Relaxed surfaces of Ti2MoIn (P4/mmm)

Miller indices refer to the conventional cell with roughly a = 3.3 Å, c = 6.5 Å. A slab's termination, or an adsorbate's site, needn't be the most stable one. Unless it was free, the lattice is the bulk crystal's, which may come from another functional.

A (001) slab (2 In, 2 Mo and 4 Ti atoms), relaxed in r2SCAN with the first 3 atoms held:
8
Lattice="3.2944 0 0 0 3.2944 0 0 0 25.7159" pbc="T T F"
In 1.647 1.647 11.957
Ti 0 0 13.759
Mo 1.647 1.647 15.162
Ti 0 0 7.353
Mo 1.647 1.647 8.721
Ti 0 0 10.148
Ti 0 0 16.6
In 1.647 1.647 18.337

A (001) slab (8 In, 8 Mo and 16 Ti atoms), relaxed in r2SCAN:
32
Lattice="3.2944 0 0 0 13.1774 0 0 0 27.5174" pbc="T T F"
In 1.647 8.247 7.387
In 1.647 11.52 7.387
Ti 0 0.113 9.104
Ti 0 6.475 9.104
Ti 0 9.883 9.135
Ti 0 3.294 9.157
Mo 1.647 1.676 10.541
Mo 1.647 4.912 10.541
Mo 1.647 8.209 10.538
Mo 1.647 11.558 10.538
Ti 0 0.002 11.938
Ti 0 6.586 11.938
Ti 0 9.883 11.94
Ti 0 3.294 11.961
In 1.647 8.23 13.746
In 1.647 11.536 13.746
In 1.647 1.641 13.771
In 1.647 4.947 13.771
Ti 0 3.294 15.578
Ti 0 6.591 15.579
Ti 0 9.883 15.556
Ti 0 13.175 15.579
Mo 1.647 1.62 16.979
Mo 1.647 4.969 16.979
Mo 1.647 8.265 16.976
Mo 1.647 11.501 16.976
Ti 0 3.294 18.382
Ti 0 6.702 18.413
Ti 0 9.883 18.36
Ti 0 13.064 18.413
In 1.647 1.658 20.13
In 1.647 4.931 20.13
